Relaxed structures: CrAuSe4

In CrAuSe4, every Cr atom was replaced by Mo or W. Each began in the structure of CrAuSe4, and the atoms and the lattice relaxed within its symmetry.

CrAuSe4 (P2/m), spin-polarized, relaxed in r2SCAN+rVV10 (our DFT code):
{"group": "P2/m", "cell": {"a": 5.03, "b": 3.701, "c": 7.099, "beta": 92.11}, "sites": [["Au", "1a", 0, 0, 0], ["Cr", "1f", 0, 0.5, 0.5], ["Se", "2m", 0.3086, 0, 0.3918], ["Se", "2n", 0.2185, 0.5, 0.8266]]}

CrAuSe4 (P2/m), spin-polarized, relaxed in mBEEF (VASP):
{"group": "P2/m", "cell": {"a": 5.141, "b": 3.714, "c": 7.288, "beta": 91.13}, "sites": [["Au", "1a", 0, 0, 0], ["Cr", "1f", 0, 0.5, 0.5], ["Se", "2m", 0.3103, 0, 0.4016], ["Se", "2n", 0.192, 0.5, 0.8241]]}

CrAuSe4 (P2/m), spin-polarized, relaxed in HSE03 (our DFT code):
{"group": "P2/m", "cell": {"a": 5.079, "b": 3.717, "c": 7.24, "beta": 91.3}, "sites": [["Au", "1a", 0, 0, 0], ["Cr", "1f", 0, 0.5, 0.5], ["Se", "2m", 0.312, 0, 0.3967], ["Se", "2n", 0.2043, 0.5, 0.8243]]}

MoAuSe4 (P2/m), unstable to distortion according to a learned potential, relaxed in PBEsol (our DFT code):
{"group": "P2/m", "cell": {"a": 5.249, "b": 3.471, "c": 7.285, "beta": 91.67}, "sites": [["Au", "1a", 0, 0, 0], ["Mo", "1f", 0, 0.5, 0.5], ["Se", "2m", 0.3104, 0, 0.3886], ["Se", "2n", 0.219, 0.5, 0.8122]]}

MoAuSe4 (P2/m), unstable to distortion according to a learned potential, relaxed in r2SCAN+rVV10 (our DFT code):
{"group": "P2/m", "cell": {"a": 5.284, "b": 3.514, "c": 7.295, "beta": 92.35}, "sites": [["Au", "1a", 0, 0, 0], ["Mo", "1f", 0, 0.5, 0.5], ["Se", "2m", 0.3075, 0, 0.3914], ["Se", "2n", 0.2177, 0.5, 0.817]]}

MoAuSe4 (P2/m), unstable to distortion according to a learned potential, relaxed in HSE03 (our DFT code):
{"group": "P2/m", "cell": {"a": 5.294, "b": 3.505, "c": 7.549, "beta": 90.69}, "sites": [["Au", "1a", 0, 0, 0], ["Mo", "1f", 0, 0.5, 0.5], ["Se", "2m", 0.3147, 0, 0.3984], ["Se", "2n", 0.1937, 0.5, 0.8057]]}

MoAuSe4 (P2/m), unstable to distortion according to a learned potential, relaxed in HSE06 (our DFT code):
{"group": "P2/m", "cell": {"a": 5.286, "b": 3.501, "c": 7.546, "beta": 90.76}, "sites": [["Au", "1a", 0, 0, 0], ["Mo", "1f", 0, 0.5, 0.5], ["Se", "2m", 0.3152, 0, 0.3987], ["Se", "2n", 0.1934, 0.5, 0.8057]]}

WAuSe4 (P2/m), unstable to distortion according to a learned potential, relaxed in PBEsol (our DFT code):
{"group": "P2/m", "cell": {"a": 5.336, "b": 3.474, "c": 7.273, "beta": 91.08}, "sites": [["Au", "1a", 0, 0, 0], ["Se", "2m", 0.3035, 0, 0.3875], ["Se", "2n", 0.2179, 0.5, 0.8109], ["W", "1f", 0, 0.5, 0.5]]}

WAuSe4 (P2/m), unstable to distortion according to a learned potential, relaxed in r2SCAN+rVV10 (our DFT code):
{"group": "P2/m", "cell": {"a": 5.389, "b": 3.505, "c": 7.26, "beta": 91.49}, "sites": [["Au", "1a", 0, 0, 0], ["Se", "2m", 0.2983, 0, 0.3894], ["Se", "2n", 0.2184, 0.5, 0.8148], ["W", "1f", 0, 0.5, 0.5]]}

WAuSe4 (P2/m), unstable to distortion according to a learned potential, relaxed in HSE03 (our DFT code):
{"group": "P2/m", "cell": {"a": 5.407, "b": 3.5, "c": 7.534, "beta": 90.18}, "sites": [["Au", "1a", 0, 0, 0], ["Se", "2m", 0.3056, 0, 0.6025], ["Se", "2n", 0.1947, 0.5, 0.1957], ["W", "1f", 0, 0.5, 0.5]]}

WAuSe4 (P2/m), unstable to distortion according to a learned potential, relaxed in HSE06 (our DFT code):
{"group": "P2/m", "cell": {"a": 5.397, "b": 3.495, "c": 7.53, "beta": 90.09}, "sites": [["Au", "1a", 0, 0, 0], ["Se", "2m", 0.3062, 0, 0.6023], ["Se", "2n", 0.1946, 0.5, 0.1956], ["W", "1f", 0, 0.5, 0.5]]}

WAuSe4 (P2/m), held on the lattice of CrAuSe4, relaxed in r2SCAN (our DFT code):
{"group": "P2/m", "cell": {"a": 5.088, "b": 3.715, "c": 7.201, "beta": 91.91}, "sites": [["Au", "1a", 0, 0, 0], ["Se", "2m", 0.3038, 0, 0.39], ["Se", "2n", 0.215, 0.5, 0.8179], ["W", "1f", 0, 0.5, 0.5]]}

WAuSe4 (P2/m), held on the lattice of CrAuSe4, relaxed in PBEsol (our DFT code):
{"group": "P2/m", "cell": {"a": 4.956, "b": 3.688, "c": 6.979, "beta": 91.47}, "sites": [["Au", "1a", 0, 0, 0], ["Se", "2m", 0.3058, 0, 0.3799], ["Se", "2n", 0.234, 0.5, 0.8206], ["W", "1f", 0, 0.5, 0.5]]}

WAuSe4 (P2/m), held on the lattice of CrAuSe4, relaxed in r2SCAN+rVV10 (our DFT code):
{"group": "P2/m", "cell": {"a": 5.03, "b": 3.7, "c": 7.099, "beta": 92.11}, "sites": [["Au", "1a", 0, 0, 0], ["Se", "2m", 0.3041, 0, 0.386], ["Se", "2n", 0.2249, 0.5, 0.8204], ["W", "1f", 0, 0.5, 0.5]]}

WAuSe4 (P2/m), held on the lattice of CrAuSe4, relaxed in HSE03 (our DFT code):
{"group": "P2/m", "cell": {"a": 5.08, "b": 3.717, "c": 7.24, "beta": 91.3}, "sites": [["Au", "1a", 0, 0, 0], ["Se", "2m", 0.3091, 0, 0.3924], ["Se", "2n", 0.2056, 0.5, 0.8139], ["W", "1f", 0, 0.5, 0.5]]}

WAuSe4 (P2/m), held on the lattice of CrAuSe4, relaxed in HSE06 (our DFT code):
{"group": "P2/m", "cell": {"a": 5.078, "b": 3.712, "c": 7.241, "beta": 91.3}, "sites": [["Au", "1a", 0, 0, 0], ["Se", "2m", 0.3101, 0, 0.3926], ["Se", "2n", 0.2042, 0.5, 0.8135], ["W", "1f", 0, 0.5, 0.5]]}
